Relaxed structures: Fm-3m LiBr(100) on F-43m CdS(100)

5 cells of LiBr(100) on 4 of CdS(100), with [031] along [01-1]; the film is strained by −3.6% and −3.6% in the plane and +2.8% along its normal. The learned potential PET-MAD placed the film on the substrate, for up to three pairs of terminations. DFT then relaxed up to 6 Å on each side of the interface, with the rest of the substrate held and the rest of the film rigid, and the same atoms of each slab alone.

The interface (35 Br, 32 Cd, 35 Li and 32 S atoms), relaxed in r2SCAN+rVV10:
134
Lattice="0 8.2902 0 -8.2902 0 0 0 0 56" pbc="T T F"
Cd -4.143 4.137 7.538
Cd -8.288 8.282 7.538
S -6.468 4.144 7.742
S -1.817 4.143 7.739
S -5.963 8.288 7.739
S -2.323 8.289 7.742
Cd -6.217 2.069 9.229
Cd -2.072 2.071 9.232
Cd -6.217 6.216 9.232
Cd -2.072 6.214 9.229
S -4.145 2.085 10.714
S 0.001 2.061 10.714
S -4.144 6.206 10.714
S 0 6.23 10.714
Cd -4.145 0 12.164
Cd 0 0 12.164
Cd -4.145 4.145 12.164
Cd 0 4.145 12.164
S -6.218 0 13.63
S -2.072 0 13.63
S -6.218 4.145 13.63
S -2.072 4.145 13.63
Cd -6.218 2.072 15.095
Cd -2.072 2.072 15.095
Cd -6.218 6.218 15.095
Cd -2.072 6.218 15.095
S -4.145 2.072 16.561
S 0 2.072 16.561
S -4.145 6.218 16.561
S 0 6.218 16.561
Cd -4.145 0 18.026
Cd 0 0 18.026
Cd -4.145 4.145 18.026
Cd 0 4.145 18.026
S -6.218 0 19.492
S -2.072 0 19.492
S -6.218 4.145 19.492
S -2.072 4.145 19.492
Cd -6.218 2.072 20.957
Cd -2.072 2.072 20.957
Cd -6.218 6.218 20.957
Cd -2.072 6.218 20.957
S -4.145 2.072 22.423
S 0 2.072 22.423
S -4.145 6.218 22.423
S 0 6.218 22.423
Cd -4.145 0 23.888
Cd 0 0 23.888
Cd -4.145 4.145 23.888
Cd 0 4.145 23.888
S -2.086 0.052 25.338
S -2.062 4.192 25.333
S -6.227 4.133 25.352
S -6.203 8.247 25.357
Cd -6.294 2.04 26.795
Cd -2.222 2.137 26.785
Cd -6.084 6.173 26.84
Cd -1.978 6.272 26.766
S -8.192 6.523 28.24
S -0.125 1.952 28.253
S -4.261 2.295 28.291
S -3.987 5.947 28.336
Cd -3.989 0.001 28.823
Cd -0.172 4.238 28.981
Li -0.058 0.069 29.961
Li -3.596 5.699 30.879
Br -2.476 0.065 31.218
Br -0.964 4.913 31.507
Br -5.874 6.762 31.531
Br -7.477 1.776 31.757
Br -4.229 3.368 31.793
Li -1.752 2.502 31.947
Li -5.058 0.912 31.994
Li -6.653 4.288 32.026
Li -5.864 6.722 34.34
Li -7.519 1.662 34.419
Li -4.186 3.45 34.436
Br -4.981 0.893 34.548
Br -1.711 2.536 34.537
Br -3.368 5.897 34.521
Br -0.051 7.516 34.545
Br -6.715 4.228 34.565
Li -0.922 5.097 34.618
Li -2.482 0.006 34.7
Br -2.537 0.07 37.346
Li -5.024 0.899 37.346
Br -7.511 1.728 37.346
Li -1.708 2.557 37.346
Br -4.195 3.386 37.346
Li -6.682 4.215 37.346
Br -0.879 5.044 37.346
Li -3.366 5.873 37.346
Br -5.853 6.702 37.346
Li -0.05 7.531 37.346
Li -2.537 0.07 40.144
Br -5.024 0.899 40.144
Li -7.511 1.728 40.144
Br -1.708 2.557 40.144
Li -4.195 3.386 40.144
Br -6.682 4.215 40.144
Li -0.879 5.044 40.144
Br -3.366 5.873 40.144
Li -5.853 6.702 40.144
Br -0.05 7.531 40.144
Br -2.537 0.07 42.942
Li -5.024 0.899 42.942
Br -7.511 1.728 42.942
Li -1.708 2.557 42.942
Br -4.195 3.386 42.942
Li -6.682 4.215 42.942
Br -0.879 5.044 42.942
Li -3.366 5.873 42.942
Br -5.853 6.702 42.942
Li -0.05 7.531 42.942
Br -5.03 0.897 45.683
Br -1.714 2.555 45.683
Br -6.688 4.213 45.683
Br -3.372 5.871 45.683
Br -0.056 7.529 45.683
Li -2.54 0.071 45.806
Li -7.514 1.729 45.806
Li -4.198 3.387 45.806
Li -0.882 5.045 45.806
Li -5.856 6.703 45.806
Li -5.014 0.897 48.272
Li -1.698 2.555 48.272
Li -6.673 4.213 48.272
Li -3.357 5.871 48.272
Li -0.04 7.529 48.272
Br -2.528 0.066 48.534
Br -7.502 1.724 48.534
Br -4.186 3.382 48.534
Br -0.87 5.04 48.534
Br -5.844 6.698 48.534

The strained slab of Fm-3m LiBr(100) alone (35 Br and 35 Li atoms), relaxed in r2SCAN+rVV10:
70
Lattice="0 8.2902 0 -8.2902 0 0 0 0 30.24" pbc="T T F"
Br -2.533 0.078 6.727
Br -7.507 1.736 6.727
Br -4.191 3.394 6.727
Br -0.875 5.052 6.727
Br -5.849 6.71 6.727
Li -5.02 0.908 6.995
Li -1.704 2.566 6.995
Li -6.678 4.224 6.995
Li -3.362 5.882 6.995
Li -0.046 7.54 6.995
Li -2.528 0.083 9.462
Li -7.502 1.741 9.462
Li -4.186 3.399 9.462
Li -0.87 5.057 9.462
Li -5.844 6.715 9.462
Br -5.016 0.91 9.583
Br -1.7 2.568 9.583
Br -6.674 4.226 9.583
Br -3.358 5.884 9.583
Br -0.042 7.542 9.583
Br -2.533 0.081 12.325
Li -5.02 0.91 12.325
Br -7.507 1.74 12.325
Li -1.704 2.568 12.325
Br -4.191 3.397 12.325
Li -6.678 4.226 12.325
Br -0.875 5.056 12.325
Li -3.362 5.885 12.325
Br -5.849 6.714 12.325
Li -0.046 7.543 12.325
Li -2.533 0.081 15.123
Br -5.02 0.91 15.123
Li -7.507 1.74 15.123
Br -1.704 2.568 15.123
Li -4.191 3.397 15.123
Br -6.678 4.226 15.123
Li -0.875 5.056 15.123
Br -3.362 5.885 15.123
Li -5.849 6.714 15.123
Br -0.046 7.543 15.123
Br -2.533 0.081 17.921
Li -5.02 0.91 17.921
Br -7.507 1.74 17.921
Li -1.704 2.568 17.921
Br -4.191 3.397 17.921
Li -6.678 4.226 17.921
Br -0.875 5.056 17.921
Li -3.362 5.885 17.921
Br -5.849 6.714 17.921
Li -0.046 7.543 17.921
Br -5.026 0.909 20.662
Br -1.71 2.567 20.662
Br -6.684 4.225 20.662
Br -3.368 5.883 20.662
Br -0.051 7.541 20.662
Li -2.536 0.083 20.785
Li -7.51 1.741 20.785
Li -4.194 3.399 20.785
Li -0.878 5.057 20.785
Li -5.852 6.715 20.785
Li -5.011 0.909 23.251
Li -1.694 2.567 23.251
Li -6.668 4.225 23.251
Li -3.353 5.883 23.251
Li -0.036 7.541 23.251
Br -2.524 0.077 23.513
Br -7.498 1.736 23.513
Br -4.182 3.394 23.513
Br -0.866 5.052 23.513
Br -5.84 6.71 23.513
